Relaxed crystal structures

Sc3TaH8 (I4/mmm), relaxed in r2SCAN:
{"group": "I4/mmm", "cell": {"a": 4.677, "c": 9.327}, "sites": [["Sc", "2a", 0, 0, 0], ["Sc", "4d", 0, 0.5, 0.25], ["Ta", "2b", 0, 0, 0.5], ["H", "16m", 0.2403, 0.2403, 0.3806]]}
